Relaxed structures from a DFT study of an adlayer of atomic O on Si/Ti-terminated C54-TiSi2(131) (axes a < b < c)

They can include metastable forms and reference structures, such as a clean host or a free molecule. Learned potentials proposed many of the starting structures, and made any amorphous part.

A slab (O18Si48Ti24), relaxed in rev-vdW-DF2 with the first 36 atoms held:
90
Lattice="11.2998 0 0 -0.3276 9.7828 0 0 0 22.5" pbc="T T F"
Ti 2.534 0.134 6.02
Si -0.004 1.211 6
Si 8.731 2.317 6.04
Ti 6.192 3.394 6.02
Si 3.653 4.472 6
Si 1.088 5.578 6.04
Ti 9.849 6.655 6.02
Si 7.311 7.733 6
Si 4.746 8.839 6.04
Si 6.667 0.95 6.576
Si 4.103 2.057 6.615
Ti 1.564 3.134 6.596
Si 10.325 4.211 6.576
Si 7.76 5.317 6.615
Ti 5.221 6.395 6.596
Si 2.682 7.472 6.576
Si 0.117 8.578 6.615
Ti 8.879 9.656 6.596
Si 4.083 0.167 8.302
Si 1.518 1.274 8.342
Ti 10.279 2.351 8.322
Si 7.74 3.428 8.302
Si 5.175 4.535 8.342
Ti 2.636 5.612 8.322
Si 0.098 6.689 8.302
Si 8.832 7.796 8.342
Ti 6.294 8.873 8.322
Si 8.189 1.013 8.918
Ti 5.651 2.09 8.898
Si 3.112 3.168 8.878
Si 0.547 4.274 8.918
Ti 9.308 5.351 8.898
Si 6.769 6.428 8.878
Si 4.204 7.535 8.918
Ti 1.666 8.612 8.898
Si 10.427 9.69 8.878
Si 0.492 2.336 10.547
Si 7.792 8.928 10.544
Si 9.282 3.508 10.617
Si 4.127 5.722 10.645
Si 1.607 6.709 10.592
Ti 10.376 7.855 10.649
Si 5.603 0.248 10.672
Ti 3.097 1.35 10.714
Ti 6.741 4.696 10.927
Si 7.252 2.207 11.13
Ti 2.012 4.263 11.11
Ti 9.66 1.057 11.217
Si 4.588 3.389 11.192
Si 10.857 5.37 11.155
Si 8.319 6.562 11.155
Si 3.208 8.627 11.16
Ti 5.687 7.621 11.331
Si 0.666 9.756 11.296
Si 0.701 7.608 12.61
Si 4.88 1.459 12.653
Ti 7.307 0.336 12.84
Si 9.382 8.829 12.758
Si 2.2 2.418 12.865
Ti 11.077 3.507 12.96
Si 8.695 4.678 12.966
Ti 3.026 6.746 12.991
Si 5.759 5.769 13.117
O 0.747 1.704 13.574
O 7.942 8.391 13.617
Ti 6.466 3.108 13.689
Ti 2.299 9.458 13.685
Si 9.279 1.948 13.82
O 4.215 5.27 13.757
Si 4.94 8.598 13.888
O 4.512 0.388 13.957
O 9.32 5.845 14.069
O 7.692 1.706 14.303
O 3.035 2.802 14.256
O 10.332 8.899 14.275
O 0.457 4.301 14.445
O 3.449 7.984 14.42
O 6.616 6.181 14.525
Si 0.155 0.587 14.695
Si 3.841 4.072 14.89
Si 1.466 5.54 14.885
Si 7.274 7.611 14.969
Ti 10.098 7.044 15.138
O 10.147 1.412 15.212
O 5.348 3.535 15.174
O 5.98 8.595 15.215
O 1.212 9.777 15.245
O 2.729 4.852 15.819
O 0.394 6.477 15.799
O 8.489 7.5 16.036

A slab (O18Si48Ti24), relaxed in rev-vdW-DF2 with the first 36 atoms held:
90
Lattice="11.2998 0 0 -0.3276 9.7828 0 0 0 22.5" pbc="T T F"
Ti 2.534 0.134 6.02
Si -0.004 1.211 6
Si 8.731 2.317 6.04
Ti 6.192 3.394 6.02
Si 3.653 4.472 6
Si 1.088 5.578 6.04
Ti 9.849 6.655 6.02
Si 7.311 7.733 6
Si 4.746 8.839 6.04
Si 6.667 0.95 6.576
Si 4.103 2.057 6.615
Ti 1.564 3.134 6.596
Si 10.325 4.211 6.576
Si 7.76 5.317 6.615
Ti 5.221 6.395 6.596
Si 2.682 7.472 6.576
Si 0.117 8.578 6.615
Ti 8.879 9.656 6.596
Si 4.083 0.167 8.302
Si 1.518 1.274 8.342
Ti 10.279 2.351 8.322
Si 7.74 3.428 8.302
Si 5.175 4.535 8.342
Ti 2.636 5.612 8.322
Si 0.098 6.689 8.302
Si 8.832 7.796 8.342
Ti 6.294 8.873 8.322
Si 8.189 1.013 8.918
Ti 5.651 2.09 8.898
Si 3.112 3.168 8.878
Si 0.547 4.274 8.918
Ti 9.308 5.351 8.898
Si 6.769 6.428 8.878
Si 4.204 7.535 8.918
Ti 1.666 8.612 8.898
Si 10.427 9.69 8.878
Si 5.628 0.225 10.577
Ti 3.083 1.321 10.552
Si 0.473 2.445 10.585
Si 9.223 3.489 10.619
Si 4.119 5.639 10.619
Si 7.798 8.913 10.651
Ti 6.671 4.62 10.754
Si 1.634 6.797 10.828
Ti 10.419 7.896 10.868
Ti 5.695 7.579 11.049
Si 3.322 8.688 11.009
Si 0.967 0.109 11.06
Si 7.204 2.094 11.148
Ti 9.681 1.045 11.214
Si 10.872 5.389 11.212
Si 8.28 6.522 11.326
Si 4.576 3.262 11.377
Ti 2.079 4.272 11.515
Si 4.672 1.151 12.668
Si 8.359 4.412 12.692
Si 2.11 2.06 12.788
Ti 10.766 3.424 12.832
Si 5.886 6.021 12.947
Si 9.355 8.987 12.903
Ti 6.971 0.199 12.975
Ti 3.435 7.231 13.044
Si 0.542 8.027 13.047
Ti 6.29 2.99 13.533
O 1.988 8.599 13.644
Si 9.157 1.691 13.789
O 0.77 1.831 13.82
O 4.413 5.686 13.768
O 3.3 1.274 13.874
Si 3.605 4.209 13.921
Si 1.237 5.074 13.868
Ti 9.923 6 13.913
O 8.037 8.629 13.918
O 0.538 6.652 14.082
O 10.777 9.054 14.104
O 7.554 1.675 14.282
O 6.794 6.215 14.331
O 11.041 4.463 14.464
O 4.846 3.386 14.629
O 4.048 8.124 14.717
Si 0.205 0.71 14.912
O 2.39 4.67 14.999
Si 7.6 7.435 15.037
Si 5.395 9.099 15.117
O 10.008 1.271 15.229
Ti 2.788 9.656 15.16
O 9.037 6.779 15.391
O 1.427 0.335 15.896
O 6.546 8.223 16.012
O 4.67 0.248 16.067

A slab (O18Si48Ti24), relaxed in rev-vdW-DF2 with the first 36 atoms held:
90
Lattice="11.2998 0 0 -0.3276 9.7828 0 0 0 22.5" pbc="T T F"
Ti 2.534 0.134 6.02
Si -0.004 1.211 6
Si 8.731 2.317 6.04
Ti 6.192 3.394 6.02
Si 3.653 4.472 6
Si 1.088 5.578 6.04
Ti 9.849 6.655 6.02
Si 7.311 7.733 6
Si 4.746 8.839 6.04
Si 6.667 0.95 6.576
Si 4.103 2.057 6.615
Ti 1.564 3.134 6.596
Si 10.325 4.211 6.576
Si 7.76 5.317 6.615
Ti 5.221 6.395 6.596
Si 2.682 7.472 6.576
Si 0.117 8.578 6.615
Ti 8.879 9.656 6.596
Si 4.083 0.167 8.302
Si 1.518 1.274 8.342
Ti 10.279 2.351 8.322
Si 7.74 3.428 8.302
Si 5.175 4.535 8.342
Ti 2.636 5.612 8.322
Si 0.098 6.689 8.302
Si 8.832 7.796 8.342
Ti 6.294 8.873 8.322
Si 8.189 1.013 8.918
Ti 5.651 2.09 8.898
Si 3.112 3.168 8.878
Si 0.547 4.274 8.918
Ti 9.308 5.351 8.898
Si 6.769 6.428 8.878
Si 4.204 7.535 8.918
Ti 1.666 8.612 8.898
Si 10.427 9.69 8.878
Si 0.486 2.389 10.541
Si 4.116 5.67 10.575
Si 1.617 6.768 10.625
Si 7.77 8.921 10.577
Si 5.614 0.234 10.665
Si 9.23 3.503 10.662
Ti 10.384 7.86 10.719
Ti 3.082 1.311 10.761
Ti 6.726 4.626 10.79
Si 0.929 0.025 11.073
Si 7.23 2.149 11.138
Si 10.854 5.359 11.114
Si 3.288 8.627 11.135
Ti 9.658 1.063 11.189
Si 4.581 3.347 11.178
Si 8.266 6.551 11.186
Ti 1.945 4.359 11.343
Ti 5.682 7.586 11.265
Si 4.868 1.409 12.673
Si 9.286 8.895 12.738
Ti 10.868 3.313 12.816
Si 8.521 4.586 12.824
Ti 7.201 0.307 12.87
Si 2.106 2.312 12.857
Si 5.775 5.69 12.899
Ti 3.197 6.742 12.88
Si 0.088 7.604 12.988
O 1.657 7.92 13.412
O 4.254 5.144 13.545
O 0.671 1.677 13.577
Ti 6.421 3.076 13.687
O 8.098 8.379 13.798
Si 9.249 1.76 13.9
Si 1.241 5.031 14.011
Si 5.234 8.4 14.022
O 10.644 8.885 13.995
Ti 2.664 9.426 13.985
O 4.893 0.28 14.08
O 3.035 2.6 14.245
O -0.014 6.363 14.179
O 7.644 1.661 14.349
O 6.585 6.034 14.32
O 3.749 7.821 14.507
Si 0.256 0.524 14.703
Si 3.77 4.012 14.694
O 0.008 4.066 14.674
Ti 9.756 5.253 14.808
Si 7.475 7.285 14.905
O 10.137 1.123 15.242
O 5.242 3.538 15.173
O 2.452 4.893 15.22
O 1.688 0.128 15.315
O 6.231 8.267 15.389
O 8.7 6.596 15.701

A slab (O18Si48Ti24), relaxed in rev-vdW-DF2 with the first 36 atoms held:
90
Lattice="11.2998 0 0 -0.3276 9.7828 0 0 0 22.5" pbc="T T F"
Ti 2.534 0.134 6.02
Si -0.004 1.211 6
Si 8.731 2.317 6.04
Ti 6.192 3.394 6.02
Si 3.653 4.472 6
Si 1.088 5.578 6.04
Ti 9.849 6.655 6.02
Si 7.311 7.733 6
Si 4.746 8.839 6.04
Si 6.667 0.95 6.576
Si 4.103 2.057 6.615
Ti 1.564 3.134 6.596
Si 10.325 4.211 6.576
Si 7.76 5.317 6.615
Ti 5.221 6.395 6.596
Si 2.682 7.472 6.576
Si 0.117 8.578 6.615
Ti 8.879 9.656 6.596
Si 4.083 0.167 8.302
Si 1.518 1.274 8.342
Ti 10.279 2.351 8.322
Si 7.74 3.428 8.302
Si 5.175 4.535 8.342
Ti 2.636 5.612 8.322
Si 0.098 6.689 8.302
Si 8.832 7.796 8.342
Ti 6.294 8.873 8.322
Si 8.189 1.013 8.918
Ti 5.651 2.09 8.898
Si 3.112 3.168 8.878
Si 0.547 4.274 8.918
Ti 9.308 5.351 8.898
Si 6.769 6.428 8.878
Si 4.204 7.535 8.918
Ti 1.666 8.612 8.898
Si 10.427 9.69 8.878
Si 9.281 3.473 10.53
Ti 3.099 1.356 10.646
Si 0.505 2.416 10.633
Ti 6.692 4.602 10.598
Si 7.807 8.849 10.619
Si 5.592 0.213 10.718
Si 4.114 5.734 10.663
Si 1.579 6.808 10.76
Ti 10.403 7.877 10.8
Si 0.98 0.07 11.016
Si 3.288 8.6 11.034
Si 7.244 2.148 11.12
Si 4.564 3.368 11.139
Si 10.839 5.35 11.137
Ti 9.657 1.083 11.181
Ti 2.02 4.347 11.305
Si 8.293 6.418 11.387
Ti 5.743 7.531 11.48
Si 5.007 1.578 12.692
Si 8.139 4.055 12.726
Ti 10.701 3.428 12.833
Si 9.46 9.05 12.836
Ti 7.228 0.275 12.897
Si 5.842 5.271 12.934
Si 0.503 8.054 12.941
Ti 3.332 6.915 13.026
Si 2.318 2.599 13.117
O 3.346 1.139 13.389
O 2.019 8.484 13.503
Ti 9.836 5.982 13.597
O 4.386 5.256 13.829
O 0.895 2.011 13.867
O 6.76 4.066 13.933
Si 1.201 5.229 13.871
O 8.227 8.671 13.899
Si 9.247 1.766 13.994
O 0.368 6.752 14.04
O 10.897 9.21 13.985
Si 7.257 7.274 14.166
O 11.011 4.543 14.377
O 7.695 1.493 14.55
Si 3.504 4.036 14.626
O 3.988 8.013 14.642
O 8.41 6.233 14.721
Si 5.414 8.893 14.689
Ti 5.96 2.35 14.813
Ti 2.85 9.616 14.799
Si 0.363 0.801 14.869
O 2.234 4.969 15.183
O 10.196 1.285 15.351
O 5.003 0.44 15.464
O 6.423 7.859 15.502
O 4.559 3.331 15.639
O 1.644 0.346 15.749

A slab (O19Si48Ti24), relaxed in rev-vdW-DF2 with the first 36 atoms held:
91
Lattice="11.2998 0 0 -0.3276 9.7828 0 0 0 22.5" pbc="T T F"
Ti 2.534 0.134 6.02
Si -0.004 1.211 6
Si 8.731 2.317 6.04
Ti 6.192 3.394 6.02
Si 3.653 4.472 6
Si 1.088 5.578 6.04
Ti 9.849 6.655 6.02
Si 7.311 7.733 6
Si 4.746 8.839 6.04
Si 6.667 0.95 6.576
Si 4.103 2.057 6.615
Ti 1.564 3.134 6.596
Si 10.325 4.211 6.576
Si 7.76 5.317 6.615
Ti 5.221 6.395 6.596
Si 2.682 7.472 6.576
Si 0.117 8.578 6.615
Ti 8.879 9.656 6.596
Si 4.083 0.167 8.302
Si 1.518 1.274 8.342
Ti 10.279 2.351 8.322
Si 7.74 3.428 8.302
Si 5.175 4.535 8.342
Ti 2.636 5.612 8.322
Si 0.098 6.689 8.302
Si 8.832 7.796 8.342
Ti 6.294 8.873 8.322
Si 8.189 1.013 8.918
Ti 5.651 2.09 8.898
Si 3.112 3.168 8.878
Si 0.547 4.274 8.918
Ti 9.308 5.351 8.898
Si 6.769 6.428 8.878
Si 4.204 7.535 8.918
Ti 1.666 8.612 8.898
Si 10.427 9.69 8.878
Si 5.612 0.208 10.546
Ti 3.076 1.318 10.55
Si 0.483 2.439 10.563
Si 9.218 3.474 10.637
Si 4.127 5.629 10.628
Si 7.788 8.945 10.635
Ti 6.691 4.611 10.777
Si 1.642 6.803 10.825
Ti 10.428 7.897 10.871
Ti 5.7 7.572 11.041
Si 3.318 8.691 11.036
Si 0.964 0.107 11.062
Si 7.184 2.053 11.175
Si 10.891 5.4 11.177
Si 8.259 6.592 11.225
Ti 9.667 1.063 11.294
Si 4.594 3.229 11.393
Ti 2.088 4.278 11.5
Si 8.409 4.525 12.647
Si 4.591 1.07 12.664
Si 2.096 2.078 12.776
Ti 10.806 3.444 12.802
Si 5.9 5.996 12.935
Si 9.322 8.947 12.912
Ti 6.857 0.029 12.974
Ti 3.409 7.217 13.063
Si 0.522 8.075 13.054
Ti 6.33 2.848 13.609
O 1.967 8.666 13.625
O 0.722 1.857 13.768
Si 1.268 5.093 13.849
O 4.439 5.658 13.759
Ti 9.971 6.101 13.846
O 3.252 1.309 13.889
Si 8.96 1.758 13.882
Si 3.629 4.186 13.909
O 8.005 8.537 13.905
O 8.314 3.417 13.994
O 0.605 6.687 14.075
O 10.729 9.108 14.121
O 6.851 6.1 14.307
O 7.401 1.303 14.364
O 11.052 4.51 14.406
O 4.866 3.341 14.616
O 3.904 8 14.835
Si 0.144 0.782 14.897
O 2.406 4.637 14.981
Si 7.598 7.351 15.037
Si 5.31 8.933 15.105
O 9.966 1.398 15.225
Ti 2.738 9.662 15.16
O 9.062 6.754 15.381
O 1.379 0.409 15.873
O 4.666 0.21 16.012
O 6.498 8.099 15.996

A slab (O19Si48Ti24), relaxed in rev-vdW-DF2 with the first 36 atoms held:
91
Lattice="11.2998 0 0 -0.3276 9.7828 0 0 0 22.5" pbc="T T F"
Ti 2.534 0.134 6.02
Si -0.004 1.211 6
Si 8.731 2.317 6.04
Ti 6.192 3.394 6.02
Si 3.653 4.472 6
Si 1.088 5.578 6.04
Ti 9.849 6.655 6.02
Si 7.311 7.733 6
Si 4.746 8.839 6.04
Si 6.667 0.95 6.576
Si 4.103 2.057 6.615
Ti 1.564 3.134 6.596
Si 10.325 4.211 6.576
Si 7.76 5.317 6.615
Ti 5.221 6.395 6.596
Si 2.682 7.472 6.576
Si 0.117 8.578 6.615
Ti 8.879 9.656 6.596
Si 4.083 0.167 8.302
Si 1.518 1.274 8.342
Ti 10.279 2.351 8.322
Si 7.74 3.428 8.302
Si 5.175 4.535 8.342
Ti 2.636 5.612 8.322
Si 0.098 6.689 8.302
Si 8.832 7.796 8.342
Ti 6.294 8.873 8.322
Si 8.189 1.013 8.918
Ti 5.651 2.09 8.898
Si 3.112 3.168 8.878
Si 0.547 4.274 8.918
Ti 9.308 5.351 8.898
Si 6.769 6.428 8.878
Si 4.204 7.535 8.918
Ti 1.666 8.612 8.898
Si 10.427 9.69 8.878
Si 5.612 0.208 10.546
Ti 3.075 1.317 10.549
Si 0.484 2.438 10.563
Si 9.218 3.474 10.637
Si 4.128 5.628 10.629
Si 7.789 8.944 10.634
Ti 6.69 4.611 10.777
Si 1.642 6.803 10.825
Ti 10.428 7.896 10.87
Ti 5.7 7.572 11.039
Si 3.318 8.69 11.036
Si 0.964 0.106 11.062
Si 7.184 2.052 11.176
Si 10.891 5.4 11.177
Si 8.259 6.592 11.226
Ti 9.668 1.062 11.294
Si 4.594 3.227 11.393
Ti 2.088 4.278 11.499
Si 8.408 4.523 12.647
Si 4.592 1.067 12.665
Si 2.097 2.078 12.776
Ti 10.806 3.443 12.801
Si 5.899 5.998 12.935
Si 9.322 8.945 12.911
Ti 6.859 0.028 12.974
Ti 3.409 7.217 13.063
Si 0.522 8.075 13.053
Ti 6.329 2.845 13.611
O 1.967 8.665 13.625
O 0.723 1.857 13.768
Si 1.267 5.093 13.848
O 4.439 5.658 13.76
Ti 9.97 6.099 13.846
O 3.252 1.308 13.889
Si 8.96 1.758 13.881
Si 3.628 4.186 13.908
O 8.006 8.536 13.905
O 8.31 3.416 13.995
O 0.603 6.686 14.074
O 10.73 9.108 14.12
O 6.85 6.101 14.307
O 7.402 1.301 14.364
O 11.051 4.508 14.405
O 4.864 3.341 14.616
O 3.905 8.001 14.834
Si 0.145 0.782 14.895
O 2.405 4.638 14.98
Si 7.598 7.351 15.038
Si 5.31 8.935 15.104
O 9.966 1.398 15.223
Ti 2.738 9.661 15.161
O 9.061 6.753 15.381
O 1.379 0.408 15.872
O 4.666 0.211 16.012
O 6.498 8.1 15.996

A slab (O19Si48Ti24), relaxed in rev-vdW-DF2 with the first 36 atoms held:
91
Lattice="11.2998 0 0 -0.3276 9.7828 0 0 0 22.5" pbc="T T F"
Ti 2.534 0.134 6.02
Si -0.004 1.211 6
Si 8.731 2.317 6.04
Ti 6.192 3.394 6.02
Si 3.653 4.472 6
Si 1.088 5.578 6.04
Ti 9.849 6.655 6.02
Si 7.311 7.733 6
Si 4.746 8.839 6.04
Si 6.667 0.95 6.576
Si 4.103 2.057 6.615
Ti 1.564 3.134 6.596
Si 10.325 4.211 6.576
Si 7.76 5.317 6.615
Ti 5.221 6.395 6.596
Si 2.682 7.472 6.576
Si 0.117 8.578 6.615
Ti 8.879 9.656 6.596
Si 4.083 0.167 8.302
Si 1.518 1.274 8.342
Ti 10.279 2.351 8.322
Si 7.74 3.428 8.302
Si 5.175 4.535 8.342
Ti 2.636 5.612 8.322
Si 0.098 6.689 8.302
Si 8.832 7.796 8.342
Ti 6.294 8.873 8.322
Si 8.189 1.013 8.918
Ti 5.651 2.09 8.898
Si 3.112 3.168 8.878
Si 0.547 4.274 8.918
Ti 9.308 5.351 8.898
Si 6.769 6.428 8.878
Si 4.204 7.535 8.918
Ti 1.666 8.612 8.898
Si 10.427 9.69 8.878
Si 4.115 5.679 10.539
Si 0.514 2.396 10.579
Si 9.283 3.485 10.562
Ti 6.752 4.593 10.55
Ti 3.067 1.346 10.655
Si 1.543 6.762 10.662
Si 7.781 8.914 10.728
Si 5.543 0.221 10.754
Ti 10.367 7.867 10.794
Si 0.918 0.077 11.013
Si 4.619 3.353 11.115
Si 3.184 8.62 11.147
Ti 9.656 1.116 11.224
Si 7.196 2.152 11.21
Si 10.803 5.338 11.16
Ti 2.008 4.334 11.283
Ti 5.647 7.545 11.458
Si 8.161 6.561 11.653
Si 4.688 1.537 12.655
Si 7.945 4.301 12.734
Si 1.029 8.133 12.733
Ti 10.939 3.363 12.803
Si 5.648 5.271 12.759
Ti 3.286 6.662 12.86
Ti 7.066 0.31 13.032
Si 2.307 2.351 12.986
O 10.564 7.991 13.097
Si 9.648 9.472 13.23
Ti 10.161 6.147 13.623
O 4.288 5.027 13.719
O 9.01 3.502 13.772
Si 1.412 5.061 13.801
O 1.575 9.335 13.758
O 0.869 2.006 13.946
O 6.787 4.701 13.87
O 1.171 6.777 13.895
Si 7.693 7.219 14.041
O 8.236 8.843 14.002
Si 5.17 7.997 14.076
Si 8.824 1.913 14.236
O -0.137 4.684 14.328
Si 3.553 3.745 14.536
O 3.595 7.722 14.621
O 5.568 9.485 14.648
Si 0.028 0.789 14.836
O 7.296 1.71 14.758
O 8.893 6.476 14.887
O 6.319 7.142 14.939
Ti 5.347 1.475 15.097
O 2.298 4.631 15.154
O 10.001 1.686 15.381
Ti 2.259 9.102 15.428
O 4.63 3.141 15.575
O 3.743 0.569 15.743
O 0.921 0.082 16.019

A slab (O19Si48Ti24), relaxed in rev-vdW-DF2 with the first 36 atoms held:
91
Lattice="11.2998 0 0 -0.3276 9.7828 0 0 0 22.5" pbc="T T F"
Ti 2.534 0.134 6.02
Si -0.004 1.211 6
Si 8.731 2.317 6.04
Ti 6.192 3.394 6.02
Si 3.653 4.472 6
Si 1.088 5.578 6.04
Ti 9.849 6.655 6.02
Si 7.311 7.733 6
Si 4.746 8.839 6.04
Si 6.667 0.95 6.576
Si 4.103 2.057 6.615
Ti 1.564 3.134 6.596
Si 10.325 4.211 6.576
Si 7.76 5.317 6.615
Ti 5.221 6.395 6.596
Si 2.682 7.472 6.576
Si 0.117 8.578 6.615
Ti 8.879 9.656 6.596
Si 4.083 0.167 8.302
Si 1.518 1.274 8.342
Ti 10.279 2.351 8.322
Si 7.74 3.428 8.302
Si 5.175 4.535 8.342
Ti 2.636 5.612 8.322
Si 0.098 6.689 8.302
Si 8.832 7.796 8.342
Ti 6.294 8.873 8.322
Si 8.189 1.013 8.918
Ti 5.651 2.09 8.898
Si 3.112 3.168 8.878
Si 0.547 4.274 8.918
Ti 9.308 5.351 8.898
Si 6.769 6.428 8.878
Si 4.204 7.535 8.918
Ti 1.666 8.612 8.898
Si 10.427 9.69 8.878
Ti 3.045 1.294 10.64
Si 0.463 2.515 10.592
Si 4.201 5.604 10.585
Si 1.578 6.718 10.62
Si 5.56 0.225 10.664
Si 9.162 3.554 10.713
Ti 6.696 4.59 10.695
Si 7.779 9.024 10.727
Ti 10.378 7.987 10.947
Si 0.892 0.167 10.996
Si 8.264 6.613 10.991
Si 10.846 5.443 11.076
Si 3.181 8.534 11.089
Si 7.189 2.067 11.187
Si 4.592 3.192 11.171
Ti 5.713 7.567 11.283
Ti 9.685 1.147 11.367
Ti 2.099 4.327 11.472
Si 4.199 0.505 12.749
Si 2.01 2.186 12.788
Ti 10.79 3.638 12.818
Si 8.357 4.921 12.783
Si 1.091 8.297 12.814
O 6.568 4.833 12.863
Ti 3.281 6.628 12.873
Ti 6.892 0.215 13.088
Si 9.449 9.132 13.219
Ti 10.275 6.465 13.337
O 5.292 1.492 13.589
Ti 6.414 2.949 13.611
O 0.569 1.899 13.661
Si 7.072 7.403 13.739
Si 1.295 5.22 13.812
Si 5.328 5.656 13.777
Si 8.981 2.021 13.938
O 8.356 3.642 13.939
Si 3.397 3.968 13.932
O 8.424 6.283 13.91
O 0.964 6.911 13.858
O 1.534 9.327 14.047
O 7.976 8.757 14.092
O 2.962 2.354 14.354
O 11.062 4.84 14.356
O 7.496 1.499 14.487
O 3.707 7.479 14.457
O 4.983 4.088 14.565
Si 4.622 8.848 14.564
O 10.344 9.42 14.621
O 6.213 6.524 14.896
Si -0.013 1.098 15.04
O 2.416 4.842 14.983
Ti 2.774 0.592 15.226
O 9.969 2.037 15.287
O 3.94 9.63 15.912
O 1.171 1.031 16.135

A slab (O20Si48Ti24), relaxed in rev-vdW-DF2 with the first 36 atoms held:
92
Lattice="11.2998 0 0 -0.3276 9.7828 0 0 0 22.5" pbc="T T F"
Ti 2.534 0.134 6.02
Si -0.004 1.211 6
Si 8.731 2.317 6.04
Ti 6.192 3.394 6.02
Si 3.653 4.472 6
Si 1.088 5.578 6.04
Ti 9.849 6.655 6.02
Si 7.311 7.733 6
Si 4.746 8.839 6.04
Si 6.667 0.95 6.576
Si 4.103 2.057 6.615
Ti 1.564 3.134 6.596
Si 10.325 4.211 6.576
Si 7.76 5.317 6.615
Ti 5.221 6.395 6.596
Si 2.682 7.472 6.576
Si 0.117 8.578 6.615
Ti 8.879 9.656 6.596
Si 4.083 0.167 8.302
Si 1.518 1.274 8.342
Ti 10.279 2.351 8.322
Si 7.74 3.428 8.302
Si 5.175 4.535 8.342
Ti 2.636 5.612 8.322
Si 0.098 6.689 8.302
Si 8.832 7.796 8.342
Ti 6.294 8.873 8.322
Si 8.189 1.013 8.918
Ti 5.651 2.09 8.898
Si 3.112 3.168 8.878
Si 0.547 4.274 8.918
Ti 9.308 5.351 8.898
Si 6.769 6.428 8.878
Si 4.204 7.535 8.918
Ti 1.666 8.612 8.898
Si 10.427 9.69 8.878
Si 5.671 0.12 10.499
Si 0.51 2.416 10.546
Si 9.217 3.495 10.598
Si 4.106 5.703 10.645
Si 7.836 8.89 10.62
Ti 6.661 4.592 10.679
Si 1.569 6.801 10.696
Ti 3.06 1.346 10.756
Ti 10.403 7.855 10.798
Si 0.936 0.057 11.046
Si 3.291 8.596 11.068
Si 7.143 2.117 11.156
Si 4.542 3.31 11.155
Si 10.842 5.381 11.151
Si 8.313 6.451 11.272
Ti 5.711 7.54 11.333
Ti 9.691 1.158 11.433
Ti 1.996 4.379 11.383
Si 4.859 1.067 12.469
Si 8.142 4.305 12.717
Ti 10.746 3.467 12.776
Si 9.335 8.91 12.827
Ti 7.124 0.203 12.876
Si 5.639 5.328 12.928
Ti 3.218 6.846 12.964
Si 0.378 8.03 13.046
Si 2.504 2.098 13.181
O 1.475 3.456 13.214
O 1.91 8.461 13.431
O 6.353 6.774 13.459
Ti 9.787 5.978 13.747
Si 11.216 1.047 13.85
Si 1.218 5.266 13.928
O 8.09 8.578 13.877
Si 8.706 2.007 13.961
O 10.692 9.151 14.098
O 7.769 3.432 14.184
Si 3.752 4.509 14.163
O 0.295 6.761 14.163
O 1.575 1.152 14.317
O 3.642 2.815 14.28
O 11.014 4.563 14.37
O 5.405 4.482 14.52
O 3.958 7.905 14.527
O 7.422 1.136 14.625
Si 7.312 7.356 14.686
Si 5.233 8.966 14.691
O 10.121 1.809 14.881
Ti 5.866 2.42 15.069
O 2.486 5.144 15.057
O 8.472 6.307 15.051
Ti 2.571 9.361 15.08
O 4.738 0.463 15.393
O 6.313 8.117 15.706
O 1.787 8.825 16.382
O 6.019 2.73 16.634
